Relaxed structures from a DFT study of an N vacancy near the interface of SiO2 on the polar faces of GaN

They can include metastable forms and reference structures, such as a clean host or a free molecule. Learned potentials proposed many of the starting structures, and made any amorphous part.

A reaction's end (Ga79H7N74O73Si33, charge +2), relaxed in r2SCAN:
266
Lattice="11.4786 0 0 -0.4415 11.4701 0 0.483 -0.349 25.1699" pbc="T T T"
N 2.303 8.854 0.433
N 8.458 7.204 0.512
N 4.594 11.118 0.599
N 9.382 4.186 0.713
N 3.22 5.741 0.715
N 0.121 6.488 0.707
N 5.408 8.017 0.68
N 1.889 0.467 0.846
N 1.014 3.472 0.844
N 6.246 4.887 0.756
N 10.71 9.569 0.82
N 7.722 10.361 0.846
N 10.317 1.189 0.903
N 7.194 1.928 0.894
N 4.107 2.728 0.964
Ga 8.012 5.436 1.245
Ga 1.881 7.072 1.246
Ga 10.258 7.742 1.223
Ga 4.07 9.354 1.199
Ga 3.718 0.886 1.331
Ga 11.132 4.746 1.334
Ga 7.193 8.558 1.298
Ga 1.03 10.096 1.3
Ga 6.755 0.115 1.369
Ga 8.977 2.425 1.413
Ga 2.764 4.004 1.425
Ga 4.992 6.213 1.353
Ga 0.565 1.707 1.487
Ga 5.876 3.184 1.508
Ga 9.456 10.893 1.482
N 1.899 7.052 3.247
N 10.26 7.785 3.232
N 4.091 9.322 3.218
N 6.749 0.126 3.344
N 3.677 0.894 3.33
N 11.16 4.728 3.31
N 8.06 5.499 3.282
N 4.978 6.265 3.311
N 7.181 8.547 3.27
N 1.022 10.075 3.276
N 0.582 1.681 3.418
N 8.948 2.429 3.384
N 5.863 3.188 3.437
N 2.769 3.982 3.37
N 9.417 10.846 3.418
Ga 9.401 4.22 3.895
Ga 6.287 4.993 3.923
Ga 3.208 5.776 3.937
Ga 0.125 6.529 3.88
Ga 8.515 7.296 3.87
Ga 5.407 8.058 3.906
Ga 2.348 8.823 3.916
Ga 10.749 9.55 3.93
Ga 4.54 11.082 3.946
Ga 1.911 0.379 3.95
Ga 10.292 1.167 4.01
Ga 7.186 1.898 3.996
Ga 4.076 2.677 3.991
Ga 1.006 3.473 3.983
Ga 7.633 10.325 3.955
N 1.892 0.383 5.917
N 7.169 1.917 5.949
N 1.001 3.462 5.926
N 9.397 4.226 5.9
N 6.298 4.999 5.935
N 3.234 5.761 5.901
N 0.129 6.524 5.872
N 8.515 7.304 5.888
N 5.425 8.045 5.899
N 2.35 8.831 5.892
N 10.749 9.56 5.897
N 7.632 10.322 5.928
N 4.544 11.088 5.924
N 10.284 1.164 5.972
N 4.079 2.694 5.959
Ga 8.076 5.512 6.223
Ga 3.648 0.887 6.545
Ga 8.933 2.435 6.522
Ga 5.853 3.204 6.548
Ga 11.173 4.739 6.512
Ga 1.911 7.045 6.491
Ga 10.292 7.8 6.52
Ga 9.414 10.817 6.534
Ga 6.748 0.125 6.561
Ga 0.596 1.671 6.558
Ga 2.751 3.992 6.551
Ga 4.978 6.28 6.564
Ga 7.174 8.555 6.557
Ga 4.108 9.313 6.567
Ga 1.018 10.084 6.567
N 1.922 7.053 8.428
N 6.759 0.136 8.529
N 3.635 0.885 8.506
N 0.6 1.669 8.523
N 8.899 2.475 8.46
N 5.839 3.225 8.513
N 2.714 4.008 8.505
N 11.143 4.723 8.464
N 4.995 6.269 8.549
N 10.263 7.797 8.484
N 7.192 8.526 8.535
N 9.427 10.806 8.494
N 4.131 9.304 8.55
N 1.013 10.088 8.555
H 8.259 5.581 8.683
Ga 10.27 1.162 9.018
Ga 0.163 6.528 9.01
Ga 4.008 2.687 9.079
Ga 4.538 11.12 9.138
Ga 1.897 0.39 9.24
Ga 7.155 1.937 9.158
Ga 0.981 3.446 9.204
Ga 9.469 4.145 9.165
Ga 3.162 5.78 9.19
Ga 5.449 8.032 9.239
Ga 2.336 8.801 9.154
Ga 10.755 9.559 9.223
Ga 7.669 10.35 9.173
Ga 8.557 7.405 9.254
Ga 5.938 4.884 9.409
N 10.216 1.187 10.89
N 0.219 6.521 10.869
N 3.984 2.755 10.962
N 7.113 1.953 11.097
N 9.34 4.214 11.057
N 3.221 5.764 11.109
N 2.365 8.796 11.101
N 7.733 10.357 11.115
N 4.524 11.149 11.119
N 0.884 3.428 11.223
N 8.5 7.262 11.173
N 5.472 8.049 11.248
N 1.915 0.407 11.289
N 6.185 4.939 11.305
N 10.778 9.482 11.261
Ga 4.112 9.347 11.522
Ga 11.109 4.852 11.63
Ga 6.79 0.146 11.716
Ga 0.414 1.563 11.739
Ga 8.908 2.404 11.683
Ga 10.357 7.591 11.712
Ga 9.526 10.909 11.697
Ga 3.73 1.038 11.767
Ga 5.704 3.072 11.81
Ga 2.71 3.994 11.815
Ga 8.005 5.449 11.779
Ga 1.886 7.004 11.804
Ga 7.25 8.625 11.914
Ga 1.088 10.036 11.938
Ga 4.879 6.291 12.019
O 10.596 6.06 13.048
O 10.965 0.353 13.179
O 4.867 2.024 13.23
H 2.74 3.946 13.336
H 1.66 6.914 13.309
O 6.646 -0.186 13.447
O 8.933 1.999 13.438
O 8.167 5.298 13.553
O 7.42 8.927 13.694
O 1.471 9.781 13.672
O 4.817 6.371 13.821
Si 9.825 0.94 14.269
Si 9.583 5.581 14.259
Si 7.08 10.349 14.423
O 8.512 11.117 14.727
Si 4.953 2.425 14.845
O 6.054 3.636 14.863
O 10.142 4.242 14.93
O 3.164 8.081 14.877
Si 2.393 9.504 14.958
O 3.561 10.645 14.955
Si 3.928 6.681 15.149
O 3.499 2.916 15.337
O 2.819 5.489 15.322
O 9.613 6.834 15.272
O 10.586 1.69 15.471
O 0.977 3.52 15.672
O 6.109 10.239 15.723
O 5.44 1.197 15.756
Si 10.893 3.22 15.939
Si 2.488 4.031 15.948
O 7.368 5.849 16.014
Si 4.74 11.077 15.995
Si 6.771 4.324 16.162
O 1.548 9.569 16.314
Si 8.511 6.954 16.446
O 4.778 6.809 16.554
O 7.898 3.304 16.695
O 8.19 8.533 16.652
O 10.509 9.868 16.85
O 5.605 4.456 17.283
O 10.342 3.379 17.464
O 2.617 4.115 17.528
Si 0.498 9.591 17.52
Si 9.033 9.654 17.494
O 4.222 10.8 17.494
O 8.123 10.98 17.671
Si 5.263 5.943 17.867
O 9.113 6.471 17.864
Si 8.812 3.211 18.045
O 0.528 8.16 18.299
O 0.909 10.791 18.545
O 6.602 6.435 18.681
O 8.579 1.823 18.814
Si 2.742 4.867 18.937
O 4.058 5.822 18.926
Si 4.881 -0.178 19.028
Si 8.015 0.32 18.984
O 9.386 9.198 19.014
O 6.424 0.276 19.126
O 8.343 4.366 19.089
Si 8.133 5.974 19.064
O 1.452 5.799 19.217
O 3.993 1.155 19.292
Si 0.992 7.303 19.598
O 2.908 3.657 19.972
O 4.041 10.042 20.008
Si 1.197 -0.138 20.075
O 2.269 8.05 20.247
O 1.641 1.404 20.291
Si 3.122 2.097 20.296
O 8.152 11.087 20.332
Si 9.431 10.107 20.366
O 8.598 6.623 20.459
O 10.701 11.093 20.51
O 11.232 7.15 20.655
Si 2.879 9.38 20.937
O 1.698 10.477 21.067
Si 9.768 7.371 21.294
O 9.457 8.952 21.486
O 3.951 2.193 21.682
O 5.364 0.042 22.313
O 3.257 8.938 22.468
Si 4.838 1.473 22.798
O 9.671 6.749 22.82
O 5.74 8.955 23.399
O 4.924 4.463 23.511
O 1.125 7.645 23.503
O 6.053 2.23 23.582
O 9.765 2.217 23.639
O 11.072 4.573 23.553
O 2.328 5.03 23.56
O 1.128 1.195 23.733
O 8.371 4.424 23.655
O 6.974 6.55 23.651
O 7.794 -0.249 23.809
O 4.275 6.906 23.796
O 8.318 8.623 23.849
Si 2.291 8.701 23.762
O 9.921 10.639 23.829
Ga 5.608 10.696 23.752
Ga 0.765 5.897 23.899
Si 8.531 7.035 23.928
O 1.63 10.193 23.88
O 3.715 1.011 23.953
Si 9.796 3.76 24.047
Ga 6.609 3.997 23.951
Ga 10.863 0.883 24.082
Si 3.777 5.378 24.079
Si 5.737 7.553 24.07
Si 2.317 0.274 24.247
Si 8.451 10.162 24.236
H 7.645 1.546 25.036
H 1.511 3.066 24.989
H 11.138 9.349 24.973
H 4.671 2.404 25.118

A reaction's end (Ga79H7N74O73Si33, charge +2), relaxed in r2SCAN:
266
Lattice="11.4786 0 0 -0.4415 11.4701 0 0.483 -0.349 25.1699" pbc="T T T"
N 2.313 8.853 0.43
N 8.466 7.206 0.504
N 4.599 11.116 0.595
N 9.386 4.182 0.734
N 6.247 4.889 0.744
N 3.231 5.74 0.714
N 0.13 6.492 0.703
N 5.416 8.012 0.685
N 1.905 0.457 0.841
N 1.028 3.475 0.828
N 10.724 9.555 0.815
N 7.723 10.348 0.845
N 10.321 1.191 0.938
N 7.209 1.931 0.934
N 4.114 2.725 0.962
Ga 8.008 5.446 1.235
Ga 1.891 7.072 1.247
Ga 10.26 7.732 1.235
Ga 4.079 9.351 1.201
Ga 3.73 0.883 1.333
Ga 11.149 4.75 1.319
Ga 7.2 8.545 1.312
Ga 1.042 10.089 1.302
Ga 6.759 0.103 1.357
Ga 2.775 4.006 1.425
Ga 4.999 6.211 1.366
Ga 0.595 1.71 1.463
Ga 8.99 2.431 1.451
Ga 5.875 3.2 1.51
Ga 9.463 10.869 1.458
N 8.05 5.516 3.244
N 1.912 7.051 3.245
N 10.258 7.767 3.241
N 4.098 9.317 3.219
N 6.75 0.104 3.333
N 3.697 0.894 3.33
N 11.182 4.734 3.29
N 4.995 6.256 3.322
N 7.191 8.537 3.281
N 1.03 10.071 3.275
N 0.627 1.683 3.392
N 5.86 3.208 3.438
N 2.776 3.984 3.367
N 9.423 10.81 3.392
N 8.966 2.433 3.496
Ga 10.374 1.095 3.927
Ga 9.41 4.32 3.861
Ga 3.223 5.775 3.945
Ga 0.143 6.533 3.887
Ga 8.511 7.277 3.919
Ga 5.414 8.052 3.918
Ga 2.357 8.818 3.922
Ga 10.76 9.525 3.933
Ga 1.939 0.37 3.953
Ga 7.12 1.875 3.951
Ga 4.077 2.682 4
Ga 1.016 3.478 3.982
Ga 6.32 5.006 3.976
Ga 7.638 10.31 3.959
Ga 4.543 11.07 3.956
N 1.906 0.381 5.915
N 10.339 1.118 5.914
N 7.179 1.916 5.937
Ga 9.009 2.433 5.877
N 1.004 3.462 5.92
N 9.408 4.279 5.86
N 3.241 5.761 5.903
N 0.138 6.525 5.87
N 8.512 7.274 5.912
N 5.427 8.045 5.903
N 2.356 8.833 5.892
N 10.753 9.554 5.894
N 7.635 10.321 5.926
N 4.557 11.093 5.931
N 4.09 2.696 5.963
N 6.332 5.001 5.965
Ga 11.18 4.741 6.525
Ga 8.089 5.506 6.548
Ga 1.918 7.045 6.5
Ga 10.288 7.793 6.528
Ga 9.413 10.799 6.538
Ga 6.761 0.121 6.583
Ga 3.657 0.889 6.56
Ga 0.62 1.674 6.559
Ga 5.859 3.217 6.571
Ga 2.755 3.996 6.561
Ga 4.988 6.275 6.579
Ga 7.181 8.544 6.568
Ga 4.113 9.312 6.576
Ga 1.02 10.082 6.573
H 8.436 2.551 7.694
N 1.92 7.05 8.431
N 6.742 0.136 8.546
N 3.62 0.896 8.516
N 0.573 1.676 8.511
N 5.817 3.218 8.53
N 2.681 4.012 8.508
N 11.097 4.73 8.465
N 10.25 7.804 8.485
N 7.185 8.527 8.539
N 9.408 10.819 8.486
N 8.824 2.511 8.628
N 4.989 6.265 8.556
N 4.117 9.305 8.553
N 0.998 10.092 8.554
Ga 10.247 1.175 9.005
Ga 0.152 6.532 9.004
Ga 3.985 2.711 9.095
Ga 9.295 4.361 9.114
Ga 1.877 0.396 9.243
Ga 0.929 3.461 9.203
Ga 3.169 5.774 9.199
Ga 8.523 7.309 9.213
Ga 5.441 8.031 9.242
Ga 2.32 8.8 9.157
Ga 10.733 9.557 9.223
Ga 7.658 10.338 9.187
Ga 4.512 11.116 9.151
Ga 7.051 1.912 9.265
Ga 6.069 4.922 9.367
N 10.188 1.201 10.876
N 0.2 6.53 10.863
N 3.956 2.763 10.976
N 9.304 4.24 11.042
N 3.198 5.768 11.117
N 2.345 8.801 11.101
N 7.711 10.369 11.125
N 4.501 11.152 11.129
N 7.071 1.955 11.167
N 0.854 3.437 11.216
N 8.478 7.265 11.163
N 5.455 8.056 11.249
N 1.89 0.415 11.284
N 6.172 4.948 11.304
N 10.757 9.493 11.257
Ga 4.092 9.347 11.53
Ga 11.07 4.858 11.607
Ga 0.388 1.574 11.73
Ga 8.891 2.434 11.672
Ga 10.33 7.597 11.694
Ga 9.506 10.922 11.692
Ga 6.763 0.143 11.75
Ga 3.707 1.045 11.774
Ga 5.666 3.103 11.833
Ga 2.675 4.002 11.819
Ga 7.983 5.462 11.801
Ga 1.861 7.007 11.805
Ga 7.24 8.624 11.91
Ga 1.068 10.043 11.936
Ga 4.864 6.29 12.008
O 10.578 6.066 13.04
O 10.951 0.366 13.168
O 4.839 2.028 13.244
H 2.692 3.936 13.341
H 1.634 6.932 13.31
O 8.927 2.014 13.428
O 6.168 11.259 13.472
O 8.154 5.302 13.575
O 7.418 8.922 13.695
O 1.478 9.802 13.668
O 4.802 6.372 13.815
Si 9.812 0.952 14.26
Si 9.58 5.588 14.259
Si 7.074 10.337 14.433
O 8.5 11.125 14.714
Si 4.944 2.423 14.857
O 6.044 3.638 14.868
O 10.143 4.25 14.933
O 3.15 8.081 14.88
Si 2.392 9.51 14.956
O 3.569 10.641 14.96
Si 3.919 6.681 15.145
O 2.812 5.488 15.328
O 9.615 6.837 15.278
O 3.495 2.913 15.36
O 10.572 1.694 15.468
O 0.973 3.514 15.681
O 6.116 10.232 15.743
O 5.444 1.196 15.763
Si 10.886 3.222 15.938
Si 2.48 4.031 15.956
O 7.363 5.857 16.025
Si 4.746 11.075 16
Si 6.765 4.33 16.162
O 1.545 9.583 16.311
Si 8.511 6.96 16.448
O 4.772 6.812 16.55
O 7.893 3.31 16.697
O 8.193 8.541 16.653
O 10.51 9.88 16.855
O 5.602 4.462 17.287
O 10.336 3.381 17.465
O 2.607 4.119 17.536
Si 0.5 9.601 17.52
Si 9.034 9.661 17.496
O 4.223 10.802 17.499
O 8.125 10.988 17.677
Si 5.26 5.95 17.864
O 9.111 6.482 17.87
Si 8.807 3.219 18.046
O 0.532 8.17 18.299
O 0.914 10.798 18.549
O 6.596 6.444 18.684
O 8.575 1.832 18.82
Si 2.742 4.874 18.941
O 4.055 5.831 18.926
Si 4.882 -0.172 19.028
Si 8.016 0.328 18.988
O 9.387 9.204 19.017
O 6.426 0.281 19.134
O 8.34 4.374 19.091
Si 8.128 5.983 19.065
O 1.452 5.806 19.224
O 3.994 1.163 19.291
Si 0.994 7.311 19.597
O 2.911 3.666 19.979
O 4.043 10.051 20.011
Si 1.201 -0.131 20.078
O 2.27 8.056 20.25
O 1.647 1.411 20.299
Si 3.128 2.106 20.296
O 8.155 11.095 20.337
Si 9.435 10.114 20.366
O 8.594 6.632 20.461
O 10.705 11.101 20.513
O 11.233 7.157 20.653
Si 2.882 9.386 20.937
O 1.701 10.482 21.073
Si 9.77 7.378 21.29
O 9.465 8.96 21.488
O 3.963 2.2 21.679
O 5.377 0.048 22.31
O 3.267 8.944 22.468
Si 4.847 1.477 22.795
O 9.68 6.748 22.817
O 5.751 8.955 23.406
O 4.928 4.466 23.498
O 1.134 7.645 23.496
O 6.057 2.232 23.59
O 11.079 4.565 23.579
O 2.333 5.031 23.563
O 9.759 2.211 23.66
O 8.378 4.423 23.664
O 6.982 6.55 23.651
Ga 5.612 10.697 23.748
O 7.798 -0.243 23.825
O 1.127 1.192 23.756
O 4.282 6.908 23.797
O 8.325 8.625 23.833
Si 2.301 8.7 23.759
O 3.719 1.01 23.944
Ga 6.61 4.002 23.946
Ga 0.771 5.901 23.896
Si 8.539 7.038 23.923
O 1.632 10.189 23.876
O 9.926 10.642 23.856
Ga 10.863 0.885 24.101
Si 9.798 3.755 24.062
Si 3.784 5.379 24.077
Si 5.745 7.551 24.074
Si 2.326 0.266 24.244
Si 8.45 10.158 24.238
H 1.532 3.077 24.973
H 11.162 9.319 24.966
H 7.685 1.563 25.074
H 4.681 2.4 25.115

A reaction's end (Ga79H7N74O73Si33, charge +2), relaxed in HSE06:
266
Lattice="11.4786 0 0 -0.4415 11.4701 0 0.483 -0.349 25.1699" pbc="T T T"
N 2.31 8.858 0.445
N 8.463 7.211 0.517
N 4.598 11.123 0.613
N 9.387 4.192 0.722
N 3.226 5.744 0.722
N 0.128 6.492 0.719
N 5.413 8.021 0.692
N 6.25 4.89 0.765
N 10.716 9.574 0.829
N 1.896 0.469 0.856
N 10.32 1.194 0.913
N 7.198 1.932 0.906
N 1.019 3.475 0.853
N 7.725 10.363 0.861
N 4.112 2.729 0.973
Ga 8.016 5.441 1.246
Ga 10.264 7.747 1.229
Ga 4.076 9.359 1.208
Ga 3.723 0.889 1.343
Ga 11.138 4.75 1.341
Ga 1.888 7.076 1.253
Ga 7.198 8.559 1.304
Ga 1.036 10.099 1.304
Ga 6.759 0.119 1.378
Ga 8.98 2.43 1.419
Ga 2.77 4.006 1.43
Ga 4.997 6.217 1.358
Ga 0.569 1.71 1.49
Ga 5.879 3.188 1.515
Ga 9.461 10.897 1.487
N 10.264 7.788 3.236
N 4.095 9.325 3.224
N 3.681 0.897 3.337
N 11.163 4.732 3.315
N 8.064 5.503 3.287
N 4.982 6.269 3.315
N 1.903 7.055 3.252
N 7.185 8.549 3.275
N 1.027 10.078 3.279
N 6.752 0.129 3.351
N 0.586 1.685 3.421
N 8.952 2.433 3.389
N 5.866 3.192 3.442
N 2.773 3.986 3.374
N 9.421 10.85 3.421
Ga 9.404 4.224 3.896
Ga 6.29 4.997 3.924
Ga 3.212 5.779 3.938
Ga 0.129 6.533 3.88
Ga 8.519 7.3 3.872
Ga 5.411 8.061 3.908
Ga 2.352 8.826 3.918
Ga 10.753 9.553 3.93
Ga 4.544 11.085 3.949
Ga 1.914 0.382 3.951
Ga 10.296 1.17 4.01
Ga 7.19 1.902 3.997
Ga 4.08 2.681 3.992
Ga 1.01 3.476 3.983
Ga 7.637 10.327 3.955
N 1.895 0.385 5.916
N 7.172 1.922 5.949
N 1.004 3.465 5.926
N 9.398 4.23 5.9
N 6.302 5.003 5.933
N 3.236 5.765 5.901
N 0.131 6.527 5.872
N 8.518 7.306 5.888
N 5.428 8.048 5.9
N 2.353 8.833 5.892
N 10.752 9.562 5.896
N 7.635 10.324 5.927
N 4.547 11.09 5.925
N 10.286 1.167 5.971
N 4.082 2.698 5.959
Ga 8.079 5.515 6.215
Ga 3.65 0.89 6.541
Ga 8.936 2.438 6.516
Ga 5.856 3.209 6.545
Ga 2.754 3.995 6.546
Ga 11.175 4.742 6.507
Ga 1.912 7.048 6.488
Ga 10.294 7.803 6.517
Ga 9.417 10.819 6.529
Ga 6.751 0.128 6.556
Ga 0.599 1.674 6.553
Ga 4.981 6.282 6.561
Ga 7.177 8.558 6.553
Ga 4.11 9.315 6.564
Ga 1.02 10.087 6.562
N 1.92 7.055 8.424
N 6.761 0.14 8.522
N 3.636 0.887 8.5
N 0.602 1.671 8.518
N 8.902 2.476 8.454
N 5.841 3.231 8.509
N 2.716 4.011 8.499
N 11.144 4.726 8.459
N 4.997 6.27 8.544
N 10.264 7.799 8.48
N 7.194 8.529 8.529
N 4.133 9.305 8.548
N 1.014 10.091 8.547
N 9.429 10.806 8.487
H 8.241 5.579 8.664
Ga 10.272 1.162 9.005
Ga 0.161 6.53 9.005
Ga 7.156 1.94 9.147
Ga 4.011 2.689 9.067
Ga 2.334 8.804 9.144
Ga 4.54 11.124 9.126
Ga 1.898 0.391 9.231
Ga 0.983 3.448 9.195
Ga 9.476 4.142 9.158
Ga 3.163 5.783 9.179
Ga 5.452 8.031 9.23
Ga 10.758 9.561 9.215
Ga 7.67 10.354 9.162
Ga 8.56 7.417 9.25
Ga 5.936 4.887 9.407
N 10.218 1.189 10.876
N 3.986 2.757 10.949
N 0.213 6.523 10.864
N 9.339 4.217 11.046
N 7.113 1.956 11.085
N 3.223 5.767 11.098
N 2.366 8.801 11.089
N 7.735 10.361 11.102
N 4.524 11.152 11.104
N 0.88 3.431 11.211
N 8.499 7.266 11.165
N 5.472 8.052 11.236
N 1.917 0.408 11.279
N 6.186 4.942 11.3
N 10.778 9.483 11.251
Ga 4.113 9.35 11.492
Ga 11.105 4.854 11.622
Ga 6.79 0.149 11.698
Ga 3.731 1.041 11.748
Ga 0.416 1.565 11.719
Ga 8.91 2.406 11.665
Ga 10.355 7.594 11.703
Ga 9.528 10.912 11.681
Ga 5.703 3.074 11.798
Ga 2.707 3.996 11.796
Ga 8.008 5.452 11.772
Ga 1.886 7.007 11.787
Ga 7.249 8.632 11.9
Ga 1.089 10.037 11.932
Ga 4.876 6.295 12.013
O 10.589 6.061 13.041
O 10.962 0.359 13.158
O 4.858 2.04 13.219
H 2.735 3.94 13.322
H 1.656 6.918 13.296
O 6.641 -0.178 13.428
O 8.946 2.007 13.418
O 8.173 5.295 13.543
O 7.413 8.945 13.675
O 1.484 9.772 13.662
O 4.789 6.393 13.813
Si 9.827 0.945 14.248
Si 9.582 5.579 14.255
Si 7.076 10.363 14.403
O 8.507 11.128 14.701
Si 4.939 2.42 14.839
O 6.043 3.626 14.878
O 10.147 4.248 14.933
O 3.128 8.062 14.916
Si 2.377 9.492 14.965
O 3.557 10.616 14.969
Si 3.911 6.67 15.152
O 3.486 2.907 15.331
O 2.812 5.471 15.312
O 9.598 6.826 15.274
O 10.586 1.69 15.451
O 5.416 1.186 15.739
O 0.97 3.51 15.681
O 6.112 10.25 15.705
Si 10.886 3.214 15.936
Si 2.479 4.021 15.946
O 7.362 5.829 16.018
Si 4.737 11.068 15.992
Si 6.763 4.308 16.174
O 1.514 9.579 16.306
Si 8.501 6.934 16.451
O 4.768 6.78 16.553
O 7.89 3.291 16.706
O 8.178 8.51 16.67
O 10.487 9.85 16.857
O 5.605 4.44 17.297
O 10.332 3.356 17.459
O 2.614 4.117 17.523
Si 0.478 9.583 17.52
Si 9.016 9.635 17.506
O 4.243 10.796 17.499
O 8.105 10.957 17.686
Si 5.258 5.925 17.871
O 9.103 6.445 17.865
Si 8.807 3.194 18.05
O 0.53 8.155 18.3
O 0.883 10.786 18.54
O 6.597 6.415 18.685
O 8.573 1.807 18.815
Si 2.737 4.856 18.937
O 4.055 5.806 18.931
Si 4.882 -0.189 19.034
Si 8.01 0.307 18.994
O 9.381 9.191 19.023
O 8.345 4.347 19.097
Si 8.127 5.954 19.067
O 6.422 0.264 19.152
O 1.45 5.79 19.218
O 3.993 1.142 19.293
Si 0.988 7.292 19.596
O 2.897 3.639 19.961
O 4.032 10.033 20.008
Si 1.189 -0.151 20.071
O 2.267 8.032 20.245
O 1.645 1.385 20.294
Si 3.122 2.084 20.293
O 8.153 11.08 20.34
Si 9.429 10.1 20.37
O 8.598 6.609 20.455
O 10.697 11.085 20.514
O 11.227 7.142 20.651
Si 2.872 9.363 20.933
O 1.686 10.451 21.052
Si 9.763 7.362 21.289
O 9.456 8.942 21.484
O 3.952 2.189 21.676
O 5.367 0.055 22.337
O 3.25 8.928 22.463
Si 4.835 1.484 22.805
O 9.657 6.753 22.818
O 5.736 8.963 23.42
O 4.94 4.497 23.509
O 1.135 7.649 23.527
O 9.78 2.232 23.649
O 6.038 2.251 23.588
O 11.071 4.593 23.568
O 2.34 5.038 23.571
O 8.375 4.431 23.674
O 6.975 6.562 23.663
O 7.796 -0.245 23.837
O 1.13 1.188 23.755
O 4.274 6.923 23.817
Si 2.305 8.7 23.772
Ga 5.613 10.704 23.767
Ga 0.78 5.9 23.912
Si 8.53 7.043 23.934
O 8.316 8.63 23.86
O 1.659 10.197 23.89
O 9.918 10.645 23.853
O 3.713 1.028 23.96
Ga 6.612 4.007 23.955
Ga 10.863 0.888 24.092
Si 9.802 3.772 24.058
Si 3.787 5.391 24.087
Si 5.74 7.561 24.086
Si 2.326 0.277 24.261
Si 8.451 10.165 24.256
H 1.516 3.067 25.001
H 11.141 9.354 24.984
H 7.649 1.546 25.05
H 4.678 2.396 25.127
